Relaxed surfaces of RuMoP2 (P63/mmc)

Miller indices refer to the conventional cell with roughly a = 3.3 Å, c = 11.7 Å. A slab's termination, or an adsorbate's site, needn't be the most stable one. Unless it was free, the lattice is the bulk crystal's, which may come from another functional.

A (10-14) slab (12 Mo, 24 P and 12 Ru atoms), relaxed in r2SCAN with the first 16 atoms held:
48
Lattice="3.34 0 0 0 16.5343 0 0 0 25.6648" pbc="T T F"
P 1.67 12.833 11.423
P 0 0.498 11.487
Ru 1.67 2.195 11.799
Mo 0 6.328 11.799
Ru 1.67 10.462 11.799
Mo 0 14.596 11.799
P 0 3.891 12.111
P 1.67 8.091 12.176
P 0 10.809 13.489
P 1.67 15.008 13.553
Ru 0 0.171 13.866
Mo 1.67 4.304 13.866
Ru 0 8.438 13.866
Mo 1.67 12.571 13.866
P 1.67 1.867 14.178
P 0 6.067 14.242
P 0 4.224 7.262
P 1.67 16.519 7.298
P 1.67 11.84 7.709
Mo 0 1.767 7.829
P 0 7.705 7.846
Mo 0 10.14 7.833
Ru 1.67 5.831 7.891
Ru 1.67 14.18 7.98
P 0 14.708 9.336
P 1.67 2.381 9.407
Ru 0 4.157 9.682
Mo 1.67 8.24 9.748
Mo 1.67 0.002 9.794
Ru 0 12.394 9.831
P 1.67 5.83 10.092
P 0 10.007 10.115
P 1.67 8.893 15.55
P 0 13.069 15.573
Ru 1.67 6.506 15.833
Mo 0 2.363 15.87
Mo 0 10.66 15.917
Ru 1.67 14.743 15.983
P 1.67 4.192 16.329
P 0 16.519 16.257
Ru 0 4.72 17.685
Mo 1.67 0.599 17.836
Mo 1.67 8.76 17.831
P 1.67 11.195 17.819
Ru 0 13.068 17.774
P 0 7.06 17.956
P 0 2.381 18.367
P 1.67 14.676 18.403

A (10-13) slab (20 Mo, 40 P and 20 Ru atoms), relaxed in r2SCAN with the first 26 atoms held:
80
Lattice="6.6801 0 0 1.67 14.6566 0 0 0 26.2354" pbc="T T F"
P 1.67 13.526 11.245
P 5.01 13.526 11.245
Mo 1.67 0.667 11.369
Mo 5.01 0.667 11.369
Ru 1.67 11.231 11.952
Ru 5.01 11.231 11.952
Mo 3.34 7.139 12.535
Mo 6.68 7.139 12.535
P 1.67 8.937 12.659
P 5.01 8.937 12.659
P 3.34 1.323 13.048
P 6.68 1.323 13.048
Ru 1.67 3.047 13.118
Ru 5.01 3.047 13.118
P 3.34 4.771 13.188
P 6.68 4.771 13.188
P 3.34 11.813 13.576
P 6.68 11.813 13.576
Mo 1.67 13.611 13.7
Mo 5.01 13.611 13.7
Ru 3.34 9.519 14.283
Ru 6.68 9.519 14.283
Mo 1.67 5.427 14.866
Mo 5.01 5.427 14.866
P 3.34 7.224 14.99
P 6.68 7.224 14.99
P 1.71 11.874 7.705
Ru 1.678 14.089 7.889
Mo 3.328 10.234 8.097
Mo 6.701 10.303 8.091
P 4.989 11.879 8.101
P 3.343 4.589 8.235
P 6.682 4.381 8.263
P 3.341 7.813 8.403
P 6.671 7.969 8.374
Ru 5.203 6.144 8.717
Ru 1.476 6.153 8.708
P 1.722 0.455 8.848
P 4.958 0.451 8.846
Mo 3.342 2.232 9.153
Mo 6.679 2.197 9.238
Ru 3.414 12.821 9.747
Ru 6.61 12.851 9.751
Mo 1.665 8.742 10.243
Mo 5.016 8.748 10.248
P 3.331 10.506 10.377
P 6.695 10.532 10.378
Ru 3.33 4.854 10.545
P 1.718 2.983 10.713
P 4.962 2.992 10.717
Ru 6.69 4.63 10.901
P 1.645 6.42 10.901
P 5.034 6.412 10.908
Ru 3.33 1.464 15.335
P 3.365 14.33 15.335
P 6.657 14.339 15.327
P 1.622 3.111 15.523
P 5.058 3.102 15.518
Ru 6.69 1.24 15.69
P 1.679 10.244 15.858
P 4.995 10.218 15.858
Mo 3.345 12.008 15.992
Mo 6.675 12.002 15.987
Ru 1.596 7.929 16.488
Ru 5.08 7.9 16.485
Mo 3.341 3.897 16.997
Mo 6.678 3.862 17.082
P 1.618 5.639 17.387
P 5.062 5.643 17.39
Ru 3.535 14.598 17.527
Ru 6.487 14.606 17.518
P 1.669 12.937 17.832
P 5.019 12.781 17.861
P 6.677 1.504 18
P 3.338 1.713 17.972
P 6.701 8.871 18.134
Mo 4.989 10.448 18.144
Mo 1.682 10.517 18.138
Ru 3.332 6.662 18.347
P 3.3 8.876 18.53

A (10-12) slab (10 Mo, 20 P and 10 Ru atoms), relaxed in r2SCAN with the first 14 atoms held:
40
Lattice="3.34 0 0 0 13.1522 0 0 0 27.9611" pbc="T T F"
P 0 12.93 11.62
P 0 5.93 12.485
Mo 1.67 4.139 12.682
Mo 0 10.715 12.682
P 1.67 8.924 12.878
P 1.67 1.923 13.744
Ru 0 0.215 13.981
Ru 1.67 6.791 13.981
P 1.67 11.658 14.217
P 1.67 4.658 15.083
Mo 0 2.866 15.279
Mo 1.67 9.443 15.279
P 0 7.651 15.476
P 0 0.651 16.342
P 0 8.066 7.435
Mo 1.67 6.46 7.745
P 1.67 4.188 8.48
P 1.67 0.825 8.945
Ru 1.67 9.051 9.046
Ru 0 2.533 9.078
P 1.67 7.026 9.992
Mo 0 5.295 10.141
P 0 10.206 10.152
Mo 1.67 11.944 10.219
P 0 3.149 11.209
Ru 1.67 1.498 11.338
Ru 0 8.075 11.339
Ru 0 5.506 16.622
Ru 1.67 12.084 16.623
P 0 10.432 16.752
Mo 1.67 1.638 17.742
P 0 3.375 17.809
Mo 0 8.286 17.82
P 1.67 6.555 17.969
Ru 1.67 4.53 18.915
Ru 0 11.048 18.883
P 1.67 12.757 19.016
P 1.67 9.394 19.481
Mo 1.67 7.121 20.216
P 0 5.516 20.526

A (10-10) slab (8 Mo, 16 P and 8 Ru atoms), relaxed in r2SCAN with the first 12 atoms held:
32
Lattice="3.34 0 0 0 11.8116 0 0 0 25.186" pbc="T T F"
Ru 0 0 11.147
Mo 0 2.953 11.147
Ru 0 5.906 11.147
Mo 0 8.859 11.147
P 1.67 1.431 12.111
P 1.67 4.475 12.111
P 0 7.336 13.075
P 0 10.381 13.075
Ru 1.67 0 14.039
Mo 1.67 2.953 14.039
Ru 1.67 5.906 14.039
Mo 1.67 8.859 14.039
P 0 7.273 7.343
P 0 10.444 7.343
Mo 1.67 8.859 8.323
Mo 1.67 2.953 8.516
Ru 1.67 6.015 8.524
Ru 1.67 11.703 8.524
P 0 1.412 9.168
P 0 4.494 9.168
P 1.67 7.365 10.246
P 1.67 10.352 10.246
P 0 1.459 14.94
P 0 4.446 14.94
P 1.67 7.318 16.018
P 1.67 10.4 16.018
Ru 0 0.109 16.662
Ru 0 5.797 16.662
Mo 0 8.859 16.67
Mo 0 2.953 16.863
P 1.67 1.368 17.844
P 1.67 4.538 17.844

A (11-28) slab (20 Mo, 40 P and 20 Ru atoms), relaxed in r2SCAN with the first 32 atoms held:
80
Lattice="5.7851 0 0 0 17.8327 0 0 0 24.6041" pbc="T T F"
Mo 2.893 2.114 10.643
Ru 2.893 6.572 10.643
P 1.928 8.771 10.608
Mo 2.893 11.031 10.643
Ru 2.893 15.489 10.643
P 3.857 17.687 10.608
P 3.857 4.374 10.677
P 1.928 13.29 10.677
Mo 0 0.863 11.749
Ru 0 5.321 11.749
P 4.821 7.52 11.715
Mo 0 9.779 11.749
Ru 0 14.238 11.749
P 0.964 16.436 11.715
P 0.964 3.122 11.783
P 4.821 12.039 11.783
P 1.928 6.269 12.821
P 3.857 15.185 12.821
P 3.857 1.871 12.89
Ru 2.893 4.07 12.855
Mo 2.893 8.528 12.855
P 1.928 10.788 12.89
Ru 2.893 12.986 12.855
Mo 2.893 17.445 12.855
P 4.821 5.018 13.927
P 0.964 13.934 13.927
P 0.964 0.62 13.996
Ru 0 2.819 13.961
Mo 0 7.277 13.961
P 4.821 9.537 13.996
Ru 0 11.735 13.961
Mo 0 16.193 13.961
P 0.841 3.387 7.309
P 0.964 7.844 7.265
P 4.944 12.303 7.309
P 4.821 16.76 7.265
Mo 5.736 5.691 7.539
Mo 0.049 14.608 7.539
Ru 5.606 1.141 7.606
Ru 0.179 10.058 7.606
P 3.734 6.67 8.195
P 2.051 15.586 8.195
P 3.78 2.239 8.293
P 2.005 11.155 8.293
Mo 2.828 4.437 8.498
Ru 2.692 8.874 8.528
Mo 2.957 13.354 8.498
Ru 3.093 17.79 8.528
P 1.04 0.947 9.439
P 4.745 9.863 9.439
Mo 5.726 3.273 9.613
P 0.971 5.486 9.585
Ru 0.039 7.76 9.609
Mo 0.059 12.189 9.613
P 4.814 14.403 9.585
Ru 5.746 16.676 9.609
Ru 2.853 1.631 14.995
P 1.921 3.905 15.019
Mo 2.951 6.118 14.992
Ru 2.932 10.548 14.995
P 3.864 12.821 15.019
Mo 2.834 15.035 14.992
P 1.853 8.444 15.165
P 3.933 17.361 15.165
Ru 0.201 0.517 16.076
Mo 0.064 4.954 16.106
Ru 5.584 9.433 16.076
Mo 5.721 13.87 16.106
P 4.898 7.152 16.311
P 0.887 16.069 16.311
P 4.943 2.722 16.409
P 0.842 11.638 16.409
Ru 3.072 8.25 16.998
Ru 2.713 17.166 16.998
Mo 2.941 3.7 17.065
Mo 2.844 12.616 17.065
P 1.929 1.547 17.339
P 2.051 6.004 17.295
P 3.856 10.464 17.339
P 3.734 14.921 17.295
